Relaxed structures from a DFT study of Ru(chd) adsorbed on Ru(10-15)

They can include metastable forms and reference structures, such as a clean host or a free molecule. Learned potentials proposed many of the starting structures, and made any amorphous part.

A slab (C6H8Ru81), relaxed in rev-vdW-DF2 with the first 40 atoms held:
95
Lattice="12.5651 0 0 -1.1695 10.7792 0 0 0 25" pbc="T T F"
Ru 6.883 0.747 6
Ru 6.591 3.442 6
Ru 6.299 6.136 6
Ru 6.006 8.831 6
Ru 0.308 0.034 6.134
Ru 0.016 2.728 6.134
Ru -0.276 5.423 6.134
Ru -0.569 8.118 6.134
Ru 4.544 1.856 6.803
Ru 4.252 4.551 6.803
Ru 3.96 7.246 6.803
Ru 3.667 9.941 6.803
Ru 10.535 1.143 6.937
Ru 10.242 3.838 6.937
Ru 9.95 6.533 6.937
Ru 9.657 9.227 6.937
Ru 2.498 0.271 7.607
Ru 2.205 2.966 7.607
Ru 1.913 5.661 7.607
Ru 1.621 8.355 7.607
Ru 8.196 2.252 7.741
Ru 7.903 4.947 7.741
Ru 7.611 7.642 7.741
Ru 7.318 10.337 7.741
Ru 0.159 1.381 8.411
Ru -0.134 4.075 8.411
Ru -0.426 6.77 8.411
Ru -0.718 9.465 8.411
Ru 6.149 0.667 8.544
Ru 5.857 3.362 8.544
Ru 5.564 6.057 8.544
Ru 5.272 8.752 8.544
Ru 10.385 2.49 9.214
Ru 10.092 5.185 9.214
Ru 9.8 7.88 9.214
Ru 9.508 10.574 9.214
Ru 3.81 1.777 9.348
Ru 3.518 4.471 9.348
Ru 3.225 7.166 9.348
Ru 2.933 9.861 9.348
Ru 8.336 0.901 10.001
Ru 8.047 3.596 10.022
Ru 7.757 6.298 10.005
Ru 7.471 8.988 10.007
Ru 1.77 0.193 10.115
Ru 1.471 2.888 10.122
Ru 1.183 5.578 10.119
Ru 0.892 8.279 10.112
Ru 6 2.019 10.793
Ru 5.715 4.707 10.797
Ru 5.412 7.408 10.803
Ru 5.122 10.094 10.802
Ru 11.979 1.309 10.947
Ru 11.687 3.999 10.933
Ru 11.391 6.691 10.938
Ru 11.089 9.382 10.943
Ru 3.932 0.424 11.643
Ru 3.627 3.122 11.648
Ru 3.344 5.815 11.648
Ru 3.051 8.509 11.642
Ru 9.654 2.329 11.727
Ru 9.338 5.158 11.743
Ru 9.041 7.796 11.743
Ru 8.749 10.495 11.726
Ru 1.597 1.516 12.328
Ru 1.276 4.24 12.332
Ru 1.021 6.942 12.325
Ru 0.697 9.621 12.325
Ru 7.54 0.799 12.475
Ru 6.965 6.216 12.478
Ru 6.678 8.905 12.471
Ru 7.242 3.517 12.553
Ru 11.874 2.658 13.134
Ru 11.558 5.386 13.1
Ru 11.327 8.035 13.087
Ru 11.025 10.719 13.09
Ru 5.312 1.941 13.229
Ru 5.022 4.634 13.233
Ru 4.729 7.33 13.236
Ru 4.435 10.021 13.236
Ru 9.552 3.804 13.835
H 8.532 0.942 14.928
H 10.794 0.554 15.269
H 12.253 2.643 15.267
C 11.131 2.696 15.27
C 8.433 2.982 15.601
H 7.349 3.117 15.627
C 10.631 3.983 15.725
C 10.454 1.454 15.821
C 8.923 1.559 15.761
H 11.314 4.816 15.917
C 9.234 4.094 15.986
H 8.795 5.046 16.288
H 8.475 1.132 16.679
H 10.786 1.318 16.867

A slab (C6H8Ru81), relaxed in rev-vdW-DF2 with the first 40 atoms held:
95
Lattice="12.5651 0 0 -1.1695 10.7792 0 0 0 25" pbc="T T F"
Ru 6.883 0.747 6
Ru 6.591 3.442 6
Ru 6.299 6.136 6
Ru 6.006 8.831 6
Ru 0.308 0.034 6.134
Ru 0.016 2.728 6.134
Ru -0.276 5.423 6.134
Ru -0.569 8.118 6.134
Ru 4.544 1.856 6.803
Ru 4.252 4.551 6.803
Ru 3.96 7.246 6.803
Ru 3.667 9.941 6.803
Ru 10.535 1.143 6.937
Ru 10.242 3.838 6.937
Ru 9.95 6.533 6.937
Ru 9.657 9.227 6.937
Ru 2.498 0.271 7.607
Ru 2.205 2.966 7.607
Ru 1.913 5.661 7.607
Ru 1.621 8.355 7.607
Ru 8.196 2.252 7.741
Ru 7.903 4.947 7.741
Ru 7.611 7.642 7.741
Ru 7.318 10.337 7.741
Ru 0.159 1.381 8.411
Ru -0.134 4.075 8.411
Ru -0.426 6.77 8.411
Ru -0.718 9.465 8.411
Ru 6.149 0.667 8.544
Ru 5.857 3.362 8.544
Ru 5.564 6.057 8.544
Ru 5.272 8.752 8.544
Ru 10.385 2.49 9.214
Ru 10.092 5.185 9.214
Ru 9.8 7.88 9.214
Ru 9.508 10.574 9.214
Ru 3.81 1.777 9.348
Ru 3.518 4.471 9.348
Ru 3.225 7.166 9.348
Ru 2.933 9.861 9.348
Ru 8.348 0.908 10.009
Ru 8.048 3.591 10.01
Ru 7.752 6.29 10.009
Ru 7.469 8.995 10.013
Ru 1.768 0.191 10.117
Ru 1.476 2.881 10.12
Ru 1.181 5.582 10.129
Ru 0.879 8.27 10.121
Ru 5.998 2.009 10.8
Ru 5.715 4.716 10.801
Ru 5.418 7.401 10.791
Ru 5.117 10.106 10.799
Ru 11.965 1.304 10.949
Ru 11.392 6.678 10.937
Ru 11.676 3.999 10.959
Ru 11.099 9.39 10.953
Ru 3.925 0.432 11.644
Ru 3.637 3.123 11.643
Ru 3.337 5.819 11.648
Ru 9.625 2.401 11.739
Ru 9.345 5.042 11.729
Ru 9.037 7.858 11.71
Ru 3.046 8.51 11.65
Ru 8.741 10.493 11.73
Ru 1.567 1.529 12.333
Ru 1.31 4.216 12.329
Ru 1.001 6.911 12.326
Ru 0.744 9.639 12.31
Ru 7.549 0.818 12.475
Ru 7.249 3.507 12.484
Ru 6.655 8.924 12.474
Ru 6.96 6.21 12.556
Ru 11.917 2.667 13.093
Ru 11.524 5.346 13.117
Ru 11.041 10.734 13.131
Ru 5.313 1.94 13.236
Ru 5.024 4.64 13.237
Ru 4.734 7.332 13.232
Ru 11.254 8.064 13.153
Ru 4.433 10.029 13.234
Ru 9.188 6.427 13.813
H 8.267 7.857 14.786
C 10.903 9.381 15.022
C -0.745 8.269 15.208
H 11.418 10.374 15.182
H 0.329 8.433 15.317
H 8.846 10.025 15.302
C 11.279 6.97 15.467
H -0.581 6.155 15.672
C 8.935 7.903 15.745
C 9.559 9.307 15.736
C 9.892 6.746 15.77
H 9.648 5.876 16.389
H 8.17 7.802 16.53
H 9.722 9.612 16.788

A slab (C6H8Ru81), relaxed in rev-vdW-DF2 with the first 40 atoms held:
95
Lattice="12.5651 0 0 -1.1695 10.7792 0 0 0 25" pbc="T T F"
Ru 6.883 0.747 6
Ru 6.591 3.442 6
Ru 6.299 6.136 6
Ru 6.006 8.831 6
Ru 0.308 0.034 6.134
Ru 0.016 2.728 6.134
Ru -0.276 5.423 6.134
Ru -0.569 8.118 6.134
Ru 4.544 1.856 6.803
Ru 4.252 4.551 6.803
Ru 3.96 7.246 6.803
Ru 3.667 9.941 6.803
Ru 10.535 1.143 6.937
Ru 10.242 3.838 6.937
Ru 9.95 6.533 6.937
Ru 9.657 9.227 6.937
Ru 2.498 0.271 7.607
Ru 2.205 2.966 7.607
Ru 1.913 5.661 7.607
Ru 1.621 8.355 7.607
Ru 8.196 2.252 7.741
Ru 7.903 4.947 7.741
Ru 7.611 7.642 7.741
Ru 7.318 10.337 7.741
Ru 0.159 1.381 8.411
Ru -0.134 4.075 8.411
Ru -0.426 6.77 8.411
Ru -0.718 9.465 8.411
Ru 6.149 0.667 8.544
Ru 5.857 3.362 8.544
Ru 5.564 6.057 8.544
Ru 5.272 8.752 8.544
Ru 10.385 2.49 9.214
Ru 10.092 5.185 9.214
Ru 9.8 7.88 9.214
Ru 9.508 10.574 9.214
Ru 3.81 1.777 9.348
Ru 3.518 4.471 9.348
Ru 3.225 7.166 9.348
Ru 2.933 9.861 9.348
Ru 8.356 0.908 10.011
Ru 8.053 3.597 10.025
Ru 7.766 6.295 10.014
Ru 7.469 8.989 10.008
Ru 1.765 0.193 10.12
Ru 1.466 2.883 10.117
Ru 1.175 5.584 10.109
Ru 0.891 8.273 10.116
Ru 6.002 2.009 10.791
Ru 5.699 4.714 10.792
Ru 5.414 7.399 10.804
Ru 5.13 10.103 10.791
Ru 11.968 1.302 10.93
Ru 11.681 3.985 10.931
Ru 11.378 6.687 10.929
Ru 11.094 9.384 10.932
Ru 3.684 3.124 11.567
Ru 3.328 5.832 11.61
Ru 3.923 0.416 11.653
Ru 9.327 5.104 11.747
Ru 3.059 8.506 11.654
Ru 8.751 10.487 11.745
Ru 9.611 2.409 11.769
Ru 9.036 7.797 11.751
Ru 0.978 6.915 12.326
Ru 0.703 9.621 12.329
Ru 1.583 1.477 12.412
Ru 1.276 4.263 12.359
Ru 7.581 0.81 12.471
Ru 7.252 3.503 12.482
Ru 7.008 6.215 12.455
Ru 6.666 8.903 12.476
Ru 11.87 2.654 13.094
Ru 11.593 5.345 13.072
Ru 11.303 8.041 13.075
Ru 11.012 10.734 13.078
Ru 5.264 1.929 13.237
Ru 4.448 10.049 13.217
Ru 4.929 4.616 13.295
Ru 4.731 7.358 13.274
Ru 2.902 2.983 13.962
H 1.722 5.746 14.726
C 4.804 6.007 15.166
H 3.189 7.497 15.154
H 5.666 6.679 15.348
C 5.114 4.62 15.444
H 6.139 4.349 15.713
C 2.299 5.589 15.659
C 3.483 6.562 15.688
C 4.042 3.715 15.832
C 2.682 4.127 15.793
H 4.322 2.788 16.342
H 1.965 3.496 16.335
H 1.601 5.851 16.474
H 3.685 6.893 16.725

A slab (C6H8Ru81), relaxed in rev-vdW-DF2 with the first 40 atoms held:
95
Lattice="12.5651 0 0 -1.1695 10.7792 0 0 0 25" pbc="T T F"
Ru 6.883 0.747 6
Ru 6.591 3.442 6
Ru 6.299 6.136 6
Ru 6.006 8.831 6
Ru 0.308 0.034 6.134
Ru 0.016 2.728 6.134
Ru -0.276 5.423 6.134
Ru -0.569 8.118 6.134
Ru 4.544 1.856 6.803
Ru 4.252 4.551 6.803
Ru 3.96 7.246 6.803
Ru 3.667 9.941 6.803
Ru 10.535 1.143 6.937
Ru 10.242 3.838 6.937
Ru 9.95 6.533 6.937
Ru 9.657 9.227 6.937
Ru 2.498 0.271 7.607
Ru 2.205 2.966 7.607
Ru 1.913 5.661 7.607
Ru 1.621 8.355 7.607
Ru 8.196 2.252 7.741
Ru 7.903 4.947 7.741
Ru 7.611 7.642 7.741
Ru 7.318 10.337 7.741
Ru 0.159 1.381 8.411
Ru -0.134 4.075 8.411
Ru -0.426 6.77 8.411
Ru -0.718 9.465 8.411
Ru 6.149 0.667 8.544
Ru 5.857 3.362 8.544
Ru 5.564 6.057 8.544
Ru 5.272 8.752 8.544
Ru 10.385 2.49 9.214
Ru 10.092 5.185 9.214
Ru 9.8 7.88 9.214
Ru 9.508 10.574 9.214
Ru 3.81 1.777 9.348
Ru 3.518 4.471 9.348
Ru 3.225 7.166 9.348
Ru 2.933 9.861 9.348
Ru 8.336 0.901 10.001
Ru 8.046 3.596 10.022
Ru 7.757 6.299 10.005
Ru 7.471 8.988 10.007
Ru 1.77 0.193 10.115
Ru 1.471 2.888 10.123
Ru 1.183 5.578 10.12
Ru 0.892 8.279 10.112
Ru 6 2.019 10.793
Ru 5.715 4.707 10.797
Ru 5.412 7.408 10.803
Ru 5.122 10.094 10.802
Ru 11.979 1.309 10.948
Ru 11.687 3.999 10.934
Ru 11.391 6.691 10.938
Ru 11.089 9.381 10.943
Ru 3.932 0.424 11.644
Ru 3.627 3.122 11.649
Ru 3.343 5.815 11.648
Ru 3.051 8.509 11.642
Ru 9.654 2.329 11.727
Ru 9.338 5.159 11.743
Ru 9.041 7.797 11.743
Ru 8.748 10.495 11.727
Ru 1.597 1.516 12.329
Ru 1.275 4.24 12.333
Ru 1.021 6.943 12.325
Ru 0.697 9.621 12.325
Ru 7.54 0.8 12.475
Ru 6.965 6.216 12.478
Ru 6.678 8.905 12.471
Ru 7.241 3.517 12.553
Ru 11.872 2.656 13.135
Ru 11.558 5.386 13.1
Ru 11.327 8.036 13.087
Ru 11.025 10.719 13.09
Ru 5.312 1.941 13.229
Ru 5.022 4.634 13.233
Ru 4.729 7.33 13.236
Ru 4.435 10.021 13.236
Ru 9.552 3.806 13.834
H 8.497 0.975 14.968
H 10.758 0.567 15.285
H 12.244 2.638 15.264
C 11.123 2.704 15.272
C 8.431 3.025 15.612
H 7.349 3.174 15.638
C 10.641 4 15.717
C 10.435 1.473 15.835
C 8.904 1.598 15.788
H 11.334 4.827 15.898
C 9.246 4.132 15.981
H 8.82 5.093 16.273
H 8.46 1.191 16.717
H 10.774 1.339 16.88

A slab (C6H8Ru81), relaxed in rev-vdW-DF2 with the first 40 atoms held:
95
Lattice="12.5651 0 0 -1.1695 10.7792 0 0 0 25" pbc="T T F"
Ru 6.883 0.747 6
Ru 6.591 3.442 6
Ru 6.299 6.136 6
Ru 6.006 8.831 6
Ru 0.308 0.034 6.134
Ru 0.016 2.728 6.134
Ru -0.276 5.423 6.134
Ru -0.569 8.118 6.134
Ru 4.544 1.856 6.803
Ru 4.252 4.551 6.803
Ru 3.96 7.246 6.803
Ru 3.667 9.941 6.803
Ru 10.535 1.143 6.937
Ru 10.242 3.838 6.937
Ru 9.95 6.533 6.937
Ru 9.657 9.227 6.937
Ru 2.498 0.271 7.607
Ru 2.205 2.966 7.607
Ru 1.913 5.661 7.607
Ru 1.621 8.355 7.607
Ru 8.196 2.252 7.741
Ru 7.903 4.947 7.741
Ru 7.611 7.642 7.741
Ru 7.318 10.337 7.741
Ru 0.159 1.381 8.411
Ru -0.134 4.075 8.411
Ru -0.426 6.77 8.411
Ru -0.718 9.465 8.411
Ru 6.149 0.667 8.544
Ru 5.857 3.362 8.544
Ru 5.564 6.057 8.544
Ru 5.272 8.752 8.544
Ru 10.385 2.49 9.214
Ru 10.092 5.185 9.214
Ru 9.8 7.88 9.214
Ru 9.508 10.574 9.214
Ru 3.81 1.777 9.348
Ru 3.518 4.471 9.348
Ru 3.225 7.166 9.348
Ru 2.933 9.861 9.348
Ru 8.349 0.903 10.009
Ru 8.044 3.594 10.001
Ru 7.755 6.291 10.017
Ru 7.458 8.995 10.001
Ru 1.768 0.193 10.113
Ru 1.479 2.888 10.113
Ru 1.178 5.583 10.123
Ru 0.89 8.274 10.124
Ru 6.001 2.011 10.802
Ru 5.71 4.711 10.792
Ru 5.421 7.404 10.798
Ru 5.121 10.104 10.801
Ru 11.963 1.299 10.945
Ru 11.397 6.701 10.934
Ru 11.101 9.383 10.944
Ru 11.685 4.001 10.951
Ru 3.927 0.422 11.644
Ru 3.638 3.118 11.643
Ru 3.336 5.816 11.649
Ru 9.622 2.408 11.734
Ru 9.347 5.037 11.737
Ru 9.041 7.837 11.725
Ru 3.048 8.51 11.653
Ru 8.751 10.487 11.74
Ru 1.575 1.539 12.324
Ru 1.313 4.209 12.328
Ru 0.996 6.928 12.328
Ru 0.73 9.644 12.323
Ru 7.552 0.822 12.473
Ru 7.249 3.499 12.475
Ru 6.942 6.21 12.542
Ru 6.675 8.905 12.478
Ru 11.906 2.643 13.085
Ru 11.559 5.362 13.098
Ru 11.225 8.044 13.117
Ru 11.035 10.74 13.086
Ru 5.312 1.936 13.235
Ru 5.022 4.634 13.23
Ru 4.73 7.328 13.234
Ru 4.439 10.023 13.237
Ru 9.26 6.547 13.88
H -0.422 5.383 15.079
H 8.274 4.118 15.231
H 10.676 3.607 15.474
C 8.972 4.928 15.46
C 10.704 6.978 15.529
H 11.396 7.845 15.511
C 11.356 5.649 15.856
C 8.427 6.177 15.864
C 9.357 7.26 15.938
C 10.326 4.517 15.995
H 7.358 6.348 15.995
H 9.024 8.28 16.14
H -0.58 5.742 16.763
H 10.214 4.236 17.06

A slab (C6H8Ru81), relaxed in rev-vdW-DF2 with the first 40 atoms held:
95
Lattice="12.5651 0 0 -1.1695 10.7792 0 0 0 25" pbc="T T F"
Ru 6.883 0.747 6
Ru 6.591 3.442 6
Ru 6.299 6.136 6
Ru 6.006 8.831 6
Ru 0.308 0.034 6.134
Ru 0.016 2.728 6.134
Ru -0.276 5.423 6.134
Ru -0.569 8.118 6.134
Ru 4.544 1.856 6.803
Ru 4.252 4.551 6.803
Ru 3.96 7.246 6.803
Ru 3.667 9.941 6.803
Ru 10.535 1.143 6.937
Ru 10.242 3.838 6.937
Ru 9.95 6.533 6.937
Ru 9.657 9.227 6.937
Ru 2.498 0.271 7.607
Ru 2.205 2.966 7.607
Ru 1.913 5.661 7.607
Ru 1.621 8.355 7.607
Ru 8.196 2.252 7.741
Ru 7.903 4.947 7.741
Ru 7.611 7.642 7.741
Ru 7.318 10.337 7.741
Ru 0.159 1.381 8.411
Ru -0.134 4.075 8.411
Ru -0.426 6.77 8.411
Ru -0.718 9.465 8.411
Ru 6.149 0.667 8.544
Ru 5.857 3.362 8.544
Ru 5.564 6.057 8.544
Ru 5.272 8.752 8.544
Ru 10.385 2.49 9.214
Ru 10.092 5.185 9.214
Ru 9.8 7.88 9.214
Ru 9.508 10.574 9.214
Ru 3.81 1.777 9.348
Ru 3.518 4.471 9.348
Ru 3.225 7.166 9.348
Ru 2.933 9.861 9.348
Ru 8.341 0.913 10.012
Ru 8.055 3.599 10.005
Ru 7.751 6.292 10.001
Ru 7.458 8.991 10.009
Ru 1.767 0.189 10.128
Ru 1.477 2.893 10.12
Ru 1.184 5.579 10.118
Ru 0.885 8.28 10.128
Ru 6 2.022 10.801
Ru 5.704 4.701 10.8
Ru 5.419 7.409 10.792
Ru 5.131 10.095 10.795
Ru 11.974 1.289 10.941
Ru 11.677 3.997 10.948
Ru 11.109 9.385 10.935
Ru 11.398 6.688 10.953
Ru 3.631 3.118 11.649
Ru 3.349 5.814 11.643
Ru 3.049 8.516 11.645
Ru 3.922 0.422 11.651
Ru 9.624 2.408 11.738
Ru 9.332 5.108 11.704
Ru 9.05 7.725 11.726
Ru 8.751 10.569 11.742
Ru 1.594 1.548 12.33
Ru 1.285 4.227 12.329
Ru 1.051 6.92 12.316
Ru 0.702 9.632 12.336
Ru 7.539 0.828 12.483
Ru 7.26 3.516 12.471
Ru 6.948 6.193 12.481
Ru 6.677 8.91 12.571
Ru 11.899 2.625 13.089
Ru 10.947 10.734 13.098
Ru 5.31 1.942 13.234
Ru 5.02 4.63 13.234
Ru 11.664 5.353 13.162
Ru 4.737 7.336 13.232
Ru 11.233 8.03 13.164
Ru 4.439 10.023 13.236
Ru 8.921 9.15 13.772
H 9.04 5.454 14.452
C -0.735 7.587 15.217
C 11.042 5.2 15.251
C -0.471 6.155 15.256
C 10.466 8.054 15.298
C 9.592 5.625 15.399
H 0.546 5.838 15.502
H 0.084 8.263 15.475
H 11.289 4.193 15.606
H 8.383 7.411 15.558
H 10.386 9.073 15.724
C 9.411 7.085 15.826
H 9.098 4.966 16.134
H 9.461 7.161 16.93
